Relaxed point defects in MoMn2N3 (P63/mmc)

Each is one defect in a periodic cell, named by the atoms that it adds and removes. Nearby atoms may have rearranged, and its site needn't be the most stable one. Unless it was free, the lattice is the bulk crystal's, which may come from another functional.

One N vacancy (Mn48Mo24N71, net moment 0.4 μB), relaxed in r2SCAN:
143
Lattice="0 10.0507 0 -8.8204 5.0253 0 0 0 15.8159" pbc="T T T"
N -4.41 2.513 0
N -5.956 5.025 0
N -2.954 5.025 0
N 0 5.025 0
N -4.41 7.538 0
N -1.449 7.589 0.007
N -5.866 10.051 0
N -2.865 10.051 0
N -7.371 12.615 0.007
Mn 0 1.613 1.21
Mn -4.417 4.137 1.183
Mn -1.469 4.123 1.18
Mn -5.89 6.652 1.185
Mn -2.937 6.652 1.187
Mn 0 6.657 1.175
Mn -7.352 9.148 1.18
Mn -4.404 9.163 1.183
Mn -1.458 9.177 1.205
Mn -5.884 11.677 1.187
Mn -2.93 11.678 1.185
Mn -7.363 14.202 1.205
N -7.365 5.776 2.648
N 0 8.328 2.642
N -1.455 10.802 2.648
N -2.935 3.27 2.661
N 0 3.261 2.654
N -4.416 5.784 2.657
N -1.471 5.793 2.657
N -5.885 8.295 2.661
N -2.941 8.298 2.662
N -7.35 10.818 2.657
N -4.404 10.809 2.657
N -5.88 13.323 2.662
Mo -1.469 4.102 3.949
Mo -5.883 6.612 3.95
Mo 0 6.618 3.944
Mo -7.352 9.127 3.949
Mo -2.937 11.637 3.95
Mo 0 1.586 3.958
Mo -4.409 4.1 3.952
Mo -2.941 6.614 3.952
Mo -4.411 9.125 3.952
Mo -1.471 9.128 3.955
Mo -5.879 11.64 3.952
Mo -7.35 14.153 3.955
N -2.937 3.273 5.245
N 0 3.275 5.244
N -7.35 5.785 5.247
N -4.412 5.786 5.244
N -1.467 5.788 5.241
N -5.884 8.299 5.245
N -2.941 8.298 5.248
N 0 8.297 5.244
N -7.353 10.814 5.241
N -4.409 10.811 5.244
N -1.47 10.81 5.247
N -5.879 13.324 5.248
Mn 0 1.623 6.723
Mn -4.41 4.135 6.72
Mn -1.47 4.135 6.718
Mn -5.881 6.648 6.72
Mn -2.94 6.648 6.721
Mn 0 6.647 6.718
Mn -7.351 9.161 6.718
Mn -4.41 9.16 6.72
Mn -1.471 9.159 6.722
Mn -5.88 11.673 6.721
Mn -2.94 11.674 6.72
Mn -7.35 14.185 6.722
N 0 0 7.908
N -4.41 2.513 7.908
N -1.469 2.513 7.908
N -5.881 5.025 7.908
N -2.94 5.025 7.908
N 0 5.025 7.908
N -7.351 7.539 7.908
N -4.41 7.538 7.908
N -1.469 7.537 7.908
N -5.88 10.051 7.908
N -2.939 10.051 7.908
N -7.351 12.563 7.908
Mn -1.471 0.891 9.094
Mn -5.881 3.402 9.096
Mn -2.94 3.403 9.095
Mn 0 3.403 9.098
Mn -7.35 5.917 9.094
Mn -4.41 5.916 9.096
Mn -1.47 5.915 9.097
Mn -5.88 8.428 9.095
Mn -2.94 8.428 9.096
Mn 0 8.428 9.092
Mn -7.351 10.941 9.097
Mn -4.41 10.941 9.096
N -2.941 1.752 10.568
N 0 1.753 10.571
N -7.35 4.266 10.569
N -4.412 4.265 10.572
N -1.467 4.262 10.574
N -5.879 6.778 10.568
N -2.937 6.777 10.571
N 0 6.776 10.572
N -7.353 9.288 10.574
N -4.409 9.29 10.572
N -1.47 9.291 10.569
N -5.884 11.803 10.571
Mo -1.471 0.923 11.861
Mo -5.883 3.439 11.866
Mo -2.941 3.436 11.864
Mo 0 3.433 11.872
Mo -7.35 5.948 11.861
Mo -1.469 5.949 11.867
Mo -4.409 5.951 11.864
Mo -5.879 8.462 11.864
Mo -2.937 8.464 11.866
Mo 0 8.465 11.857
Mo -7.352 10.974 11.867
Mo -4.411 10.976 11.864
N 0 1.723 13.174
N -2.941 1.753 13.154
N -7.365 4.274 13.168
N -4.416 4.267 13.158
N -1.471 4.258 13.158
N -5.88 6.778 13.154
N -2.935 6.781 13.154
N 0 6.789 13.162
N -7.35 9.283 13.158
N -4.404 9.292 13.158
N -1.455 9.3 13.168
N -5.885 11.806 13.154
Mn -1.458 0.874 14.611
Mn -5.89 3.398 14.631
Mn -2.937 3.399 14.629
Mn 0 3.394 14.641
Mn -7.363 5.899 14.611
Mn -4.417 5.913 14.633
Mn -1.469 5.928 14.636
Mn -5.884 8.424 14.629
Mn -2.93 8.424 14.631
Mn 0 8.437 14.606
Mn -4.404 10.939 14.633
Mn -7.352 10.953 14.636
N -1.449 2.461 15.809
N -7.371 7.487 15.809
